Relaxed surfaces of SCd2Te (P-4m2)

Miller indices refer to the conventional cell with roughly a = 4.4 Å, c = 18.5 Å. A slab's termination, or an adsorbate's site, needn't be the most stable one. Unless it was free, the lattice is the bulk crystal's, which may come from another functional.

A (100) slab (18 Cd, 9 S and 9 Te atoms), relaxed in r2SCAN with the first 12 atoms held:
36
Lattice="4.4318 0 0 0 18.2921 0 0 0 25.4594" pbc="T T F"
S 0 0 11.622
Cd 2.216 1.307 11.622
Te 0 5.687 11.622
Cd 2.216 7.413 11.622
Te 0 12.605 11.622
Cd 2.216 14.332 11.622
S 2.216 2.624 13.838
Cd 0 3.96 13.838
Te 2.216 9.146 13.838
Cd 0 10.879 13.838
S 2.216 15.668 13.838
Cd 0 16.985 13.838
Te 0 5.534 6.823
Te 0 12.491 6.904
S 0 18.261 7.214
Cd 2.216 6.954 7.656
Cd 2.216 0.98 7.767
Cd 2.216 13.813 7.846
Cd 0 4.119 9.247
Cd 0 10.942 9.254
Te 2.216 9.149 9.358
Cd 0 17.007 9.398
S 2.216 2.773 9.518
S 2.216 15.692 9.49
S 0 0.093 15.945
Cd 2.216 14.274 16.017
Cd 2.216 1.378 16.081
Te 0 5.747 16.074
Te 0 12.533 16.112
Cd 2.216 7.519 16.211
Cd 0 16.594 17.698
Cd 0 10.365 17.84
Cd 0 3.624 17.876
S 2.216 15.581 18.19
S 2.216 2.542 18.317
Te 2.216 8.951 18.639

A (116) slab (30 Cd, 15 S and 15 Te atoms), relaxed in r2SCAN with the first 14 atoms held:
60
Lattice="6.2675 0 0 0 26.2323 0 0 0 23.9991" pbc="T T F"
Cd 1.567 13.363 10.253
Cd 4.701 23.379 11.56
S 0 21.324 11.695
Te 0 25.706 11.705
Cd 4.701 1.8 11.85
Cd 4.701 19.282 11.844
Te 0 4.132 12
S 0 17.248 12
Cd 4.701 6.463 12.149
Cd 4.701 15.213 12.155
Te 0 8.79 12.294
S 0 13.172 12.304
Cd 4.701 11.117 12.439
Cd 1.567 21.132 13.746
Te 0.206 4.144 7.05
Te 0.179 8.778 7.295
S 0.121 25.74 7.371
S 0.038 21.58 7.581
Te 0.278 13.366 7.696
Cd 5.374 1.726 7.825
S 0.005 17.475 7.886
Cd 5.158 6.416 7.96
Cd 5.149 23.718 8.038
Cd 5.199 11.046 8.271
Cd 5.08 19.583 8.325
Cd 4.99 15.455 8.532
Cd 1.67 25.666 9.385
Te 3.148 1.824 9.5
S 3.13 23.556 9.531
Cd 1.503 4.149 9.551
Cd 1.561 21.507 9.59
Te 3.105 6.464 9.823
Cd 1.429 8.768 9.813
S 3.091 19.468 9.845
Cd 1.52 17.424 9.894
Te 3.13 11.027 10.112
S 3.105 15.41 10.168
S 3.105 19.085 13.831
Te 3.13 23.468 13.887
Cd 1.52 17.072 14.105
Te 3.105 1.799 14.176
S 3.091 15.028 14.154
Cd 1.429 25.728 14.186
Cd 1.503 4.115 14.448
Cd 1.561 12.988 14.409
Te 3.148 6.439 14.499
S 3.13 10.939 14.468
Cd 1.67 8.83 14.614
Cd 4.99 19.04 15.467
Cd 5.08 14.912 15.674
Cd 5.199 23.449 15.728
Cd 5.158 1.847 16.039
Cd 5.149 10.778 15.961
S 0.005 17.021 16.113
Cd 5.374 6.537 16.174
Te 0.278 21.129 16.303
S 0.038 12.915 16.418
S 0.121 8.756 16.628
Te 0.179 25.717 16.704
Te 0.206 4.119 16.949

A (001) slab (12 Cd, 6 S and 6 Te atoms), relaxed in r2SCAN with the first 14 atoms held:
24
Lattice="6.2675 0 0 0 6.2675 0 0 0 32.6721" pbc="T T F"
S 3.134 0 11.979
S 0 3.134 11.979
Cd 4.701 1.567 13.296
Cd 1.567 4.701 13.296
S 0 0 14.603
S 3.134 3.134 14.603
Cd 1.567 1.567 15.91
Cd 4.701 4.701 15.91
S 3.134 0 17.227
S 0 3.134 17.227
Cd 4.701 1.567 18.563
Cd 1.567 4.701 18.563
Te 0 0 20.29
Te 3.134 3.134 20.29
Cd 4.701 1.567 8.688
Te 2.854 3.414 8.862
Te 0.28 5.987 8.862
Cd 1.567 1.567 10.621
Cd 4.701 4.701 10.621
Cd 1.567 1.567 22.033
Cd 4.701 4.701 22.033
Te 3.415 0.282 23.805
Te 5.986 2.852 23.805
Cd 1.567 4.701 23.975

A (201) slab (30 Cd, 15 S and 15 Te atoms), relaxed in r2SCAN with the first 21 atoms held:
60
Lattice="4.4318 0 0 0 36.8517 0 0 0 25.1714" pbc="T T F"
Te 0 5.113 10.758
Cd 2.216 6.826 10.965
Te 2.216 26.973 11.174
Cd 0 28.693 11.382
Te 0 11.981 11.59
Cd 2.216 13.695 11.797
S 2.216 33.447 11.958
Cd 0 34.755 12.116
S 0 17.626 12.274
Cd 2.216 18.924 12.431
S 2.216 1.806 12.589
Cd 0 3.132 12.75
Te 0 23.272 12.957
Cd 2.216 24.986 13.165
Te 2.216 8.28 13.373
Cd 0 10.001 13.582
Te 0 30.14 13.789
Cd 2.216 31.854 13.997
S 2.216 14.755 14.158
Cd 0 16.062 14.316
S 0 35.786 14.473
Te 0 12.319 7.027
S 2.216 33.745 7.751
S 0 18.145 7.905
S 2.216 2.243 8.129
Cd 2.216 13.488 8.074
Te 0 23.715 8.191
Cd 0 34.649 8.328
Cd 2.216 19.057 8.56
Cd 0 3.241 8.681
Te 2.216 8.616 8.824
Cd 0 10.273 9.031
Cd 2.216 25.011 9.204
Te 0 30.395 9.232
Cd 2.216 32.038 9.677
S 2.216 15.301 9.858
Cd 0 16.573 9.878
Cd 2.216 0.792 10.196
S 0 36.378 10.193
Cd 0 21.978 10.38
S 2.216 20.635 10.525
Cd 2.216 0.239 14.621
S 2.216 20.072 14.732
Cd 0 21.363 15.055
Te 0 4.605 15.215
Cd 0 27.9 15.296
Cd 2.216 12.684 15.432
Cd 2.216 6.326 15.464
Te 2.216 26.305 15.796
Cd 0 33.824 16.001
Cd 2.216 18.076 16.25
Te 0 11.301 16.262
S 2.216 32.725 16.374
Cd 0 2.243 16.706
S 0 17.013 16.666
S 2.216 1.138 17.005
Cd 2.216 23.822 17.087
Cd 0 8.781 17.499
Te 0 22.356 17.721
Te 2.216 7.358 18.144
